Relaxed point defects in TaWCN (Pmm2)

Each is one defect in a periodic cell, named by the atoms that it adds and removes. Nearby atoms may have rearranged, and its site needn't be the most stable one. Unless it was free, the lattice is the bulk crystal's, which may come from another functional.

Cu in place of one Ta atom (C16CuN16Ta15W16), relaxed in r2SCAN:
64
Lattice="5.8655 -5.7102 5.0692 -5.8655 -5.7102 5.0692 -5.8655 -5.7102 -5.0692" pbc="T T T"
Cu -5.865 -5.71 -4.838
C -5.865 -7.158 -3.278
W -4.414 -5.71 -2.533
N -7.331 -10.003 -0.851
N -4.4 -10.003 -0.851
N -10.197 -9.927 -0.911
N -1.534 -9.927 -0.911
N -1.455 -7.146 -0.855
N -1.455 -4.274 -0.855
N -1.534 -1.493 -0.911
N -4.393 -7.131 -0.845
N -4.393 -4.289 -0.845
Ta -8.798 -8.566 -0.009
Ta -5.865 -8.567 0.004
Ta -2.933 -8.566 -0.009
Ta -5.865 -5.71 0.013
Ta -2.926 -5.71 0.003
Ta -2.933 -2.855 -0.009
C -8.809 -12.84 1.696
C -5.865 -12.844 1.702
C -2.922 -12.84 1.696
C -8.809 -10.001 1.696
C -5.865 -9.997 1.702
C -2.922 -10.001 1.696
C 0 -7.153 1.68
C -5.865 -7.131 1.721
C -2.93 -7.126 1.697
C -2.93 -4.294 1.697
C 0 -4.267 1.68
C 0 -9.973 1.791
W -7.337 -11.42 2.517
W -4.394 -11.42 2.517
W -1.452 -11.42 2.537
W -7.342 -8.565 2.523
W -4.389 -8.565 2.523
W -1.458 -8.567 2.527
W 1.458 -8.567 2.527
W -1.466 -5.71 2.522
W 1.466 -5.71 2.522
W -1.458 -2.853 2.527
W 1.458 -2.853 2.527
W -4.396 -5.71 2.551
N -4.41 -12.857 4.214
N -1.472 -12.841 4.224
N -4.41 -9.984 4.214
N -1.472 -10 4.224
N -4.332 -7.203 4.158
N -1.466 -7.128 4.218
N 1.466 -7.128 4.218
Ta -2.972 -5.71 5.046
Ta 2.972 -5.71 5.046
Ta -5.865 -14.36 5.052
Ta -5.865 -11.42 5.065
Ta -2.939 -11.42 5.072
Ta -2.932 -8.565 5.06
Ta 0 -8.564 5.073
Ta -5.865 -8.481 5.052
Ta 0 -5.71 5.068
C -2.935 -12.836 6.766
C -2.935 -10.004 6.766
C 0 -9.999 6.79
W -1.47 -11.42 7.621
W -1.477 -8.566 7.592
W 1.477 -8.566 7.592

Cu in place of one W atom (C16CuN16Ta16W15), relaxed in r2SCAN:
64
Lattice="5.8655 -5.7102 5.0692 -5.8655 -5.7102 5.0692 -5.8655 -5.7102 -5.0692" pbc="T T T"
C -5.955 -7.179 -3.395
Cu -4.399 -5.71 -2.683
W -4.399 -8.506 -2.533
N -7.334 -10.006 -0.856
N -4.399 -9.994 -0.86
N -1.464 -10.006 -0.856
N -1.475 -7.127 -0.854
N -1.475 -4.294 -0.854
N -10.265 -10.005 -0.84
N -4.399 -7.209 -0.753
Ta -8.784 -11.42 0.02
Ta -0.014 -11.42 0.02
Ta -8.795 -8.568 0.006
Ta -5.858 -8.565 0.007
Ta -2.941 -8.565 0.007
Ta -0.003 -8.568 0.006
Ta -5.834 -5.71 -0.006
Ta -2.964 -5.71 -0.006
Ta -0.006 -5.71 -0.001
Ta -0.003 -2.853 0.006
C -8.709 -12.889 1.674
C -5.856 -12.843 1.707
C -2.942 -12.843 1.707
C -8.709 -9.951 1.674
C -5.856 -9.998 1.707
C -2.942 -9.998 1.707
C -0.089 -9.951 1.674
C -5.869 -7.132 1.704
C -2.929 -7.132 1.704
C 0.01 -7.146 1.71
C -2.929 -4.289 1.704
C 0.01 -4.275 1.71
W -4.399 -14.272 2.536
W -7.342 -11.42 2.509
W -4.399 -11.42 2.528
W -1.456 -11.42 2.509
W -7.328 -8.563 2.522
W -4.399 -8.569 2.536
W -1.471 -8.563 2.522
W 1.466 -8.625 2.536
W -4.399 -5.71 2.53
W -1.464 -5.71 2.53
W 1.466 -5.71 2.529
W -1.471 -2.857 2.522
N -4.399 -12.838 4.222
N -1.458 -12.837 4.215
N -4.399 -10.003 4.222
N -1.458 -10.004 4.215
N -4.399 -7.126 4.23
N -1.469 -7.124 4.214
N 1.466 -7.136 4.209
N 4.401 -7.124 4.214
N 1.466 -9.922 4.316
Ta -2.927 -11.42 5.068
Ta -2.93 -8.563 5.075
Ta 0.008 -8.566 5.076
Ta 2.925 -8.566 5.076
Ta -0.004 -5.71 5.068
Ta 2.937 -5.71 5.068
C -2.943 -12.856 6.779
C -2.943 -9.985 6.779
C -0.003 -9.999 6.773
W -1.468 -11.42 7.599
W -1.462 -8.567 7.591

Cu in place of one C atom (C15CuN16Ta16W16), relaxed in r2SCAN:
64
Lattice="5.8655 -5.7102 5.0692 -5.8655 -5.7102 5.0692 -5.8655 -5.7102 -5.0692" pbc="T T T"
C -5.865 -7.155 -3.357
W -4.279 -5.788 -2.524
N -7.332 -9.993 -0.852
N -4.399 -9.993 -0.852
N -1.452 -9.993 -0.854
N -1.458 -7.137 -0.859
N -4.363 -4.283 -0.863
N -1.458 -1.429 -0.859
N -7.341 -7.162 -0.838
N -4.39 -7.162 -0.838
N -1.457 -4.283 -0.846
Ta -8.798 -11.418 0.004
Ta -2.933 -11.418 0.004
Ta -8.798 -8.568 0.004
Ta -5.865 -8.567 -0.004
Ta -2.933 -8.568 0.004
Ta -5.865 -5.709 -0.033
Ta -2.926 -5.704 0.002
Ta 0 -5.701 0.013
Ta -2.926 -2.862 0.002
Ta 0 -2.865 0.013
C -8.761 -12.874 1.696
C -5.865 -12.859 1.687
C -2.97 -12.874 1.696
C -8.765 -9.993 1.717
C -5.865 -9.993 1.698
C -2.966 -9.993 1.717
C -5.865 -7.127 1.687
C -2.97 -7.112 1.696
C 0 -7.121 1.712
C -2.936 -4.283 1.703
C 0 -4.283 1.71
Cu 0 -9.993 1.848
W -1.586 -11.498 2.545
W -7.308 -11.422 2.525
W -4.423 -11.422 2.525
W -7.308 -8.564 2.525
W -4.423 -8.564 2.525
W -1.586 -8.488 2.545
W 1.586 -8.488 2.545
W -4.405 -5.701 2.518
W -1.469 -5.7 2.527
W 1.469 -5.7 2.527
W -1.469 -2.865 2.527
W 1.469 -2.865 2.527
N -4.413 -15.703 4.215
N -4.408 -12.847 4.21
N -4.409 -9.993 4.223
N -1.503 -9.993 4.207
N -4.408 -7.139 4.21
N -1.475 -7.114 4.231
N 1.475 -7.114 4.231
Ta -5.865 -14.217 5.035
Ta 0 -8.566 5.036
Ta -5.865 -5.769 5.035
Ta -2.94 -11.414 5.071
Ta -2.94 -8.572 5.071
Ta 0 -5.709 5.066
C 0 -9.993 6.745
C -2.895 -12.822 6.765
C -2.93 -9.993 6.772
W -1.46 -11.411 7.587
W -1.46 -8.575 7.587
W 1.46 -8.575 7.587

Cu in place of one N atom (C16CuN15Ta16W16), relaxed in r2SCAN:
64
Lattice="5.8655 -5.7102 5.0692 -5.8655 -5.7102 5.0692 -5.8655 -5.7102 -5.0692" pbc="T T T"
C -5.883 -7.164 -3.384
W -4.396 -5.772 -2.684
W -7.317 -8.565 -2.528
Cu -4.394 -4.28 -0.958
N -10.261 -9.991 -0.862
N -7.319 -9.991 -0.853
N -1.471 -9.991 -0.853
N -7.323 -7.15 -0.852
N -1.467 -7.15 -0.852
N -4.395 -9.991 -0.841
N -4.395 -7.172 -0.838
N -1.47 -4.281 -0.825
Ta -5.854 -11.409 0.007
Ta -2.937 -11.409 0.007
Ta -8.784 -8.561 -0.024
Ta -5.854 -8.572 0.007
Ta -2.937 -8.572 0.007
Ta -5.892 -5.761 0.081
Ta -2.897 -5.761 0.082
C -8.773 -12.874 1.685
C -5.873 -12.822 1.739
C -2.918 -12.822 1.74
C -8.806 -9.991 1.658
C -5.868 -9.991 1.719
C -2.923 -9.991 1.719
C 0.015 -9.991 1.657
C -5.873 -7.16 1.739
C -2.918 -7.16 1.74
C -0.018 -7.107 1.685
C -2.918 -4.28 1.728
C 0.008 -4.28 1.703
W 1.47 -8.5 2.385
W -7.339 -14.275 2.541
W -4.395 -14.269 2.54
W -7.349 -11.413 2.535
W -4.395 -11.409 2.538
W -1.442 -11.413 2.535
W -7.349 -8.568 2.535
W -4.395 -8.573 2.538
W -1.442 -8.568 2.535
W -4.395 -5.713 2.54
W -1.452 -5.707 2.542
W 1.47 -5.699 2.531
W 1.47 -2.862 2.531
N -4.395 -12.832 4.215
N -4.395 -9.991 4.222
N -1.455 -9.991 4.244
N -4.395 -7.15 4.215
N -1.457 -7.121 4.217
N 1.47 -7.099 4.231
N 4.398 -7.121 4.217
Ta -5.872 -14.271 5.045
Ta -2.919 -5.71 5.045
Ta -5.862 -11.412 5.066
Ta -2.928 -11.412 5.066
Ta -5.862 -8.569 5.066
Ta -2.928 -8.569 5.066
Ta -0.027 -8.51 5.15
Ta 2.968 -8.51 5.151
C -2.908 -12.818 6.754
C -2.934 -9.991 6.773
C -0.007 -9.991 6.797
W -1.473 -11.417 7.61
Ta -0.006 -11.421 10.114
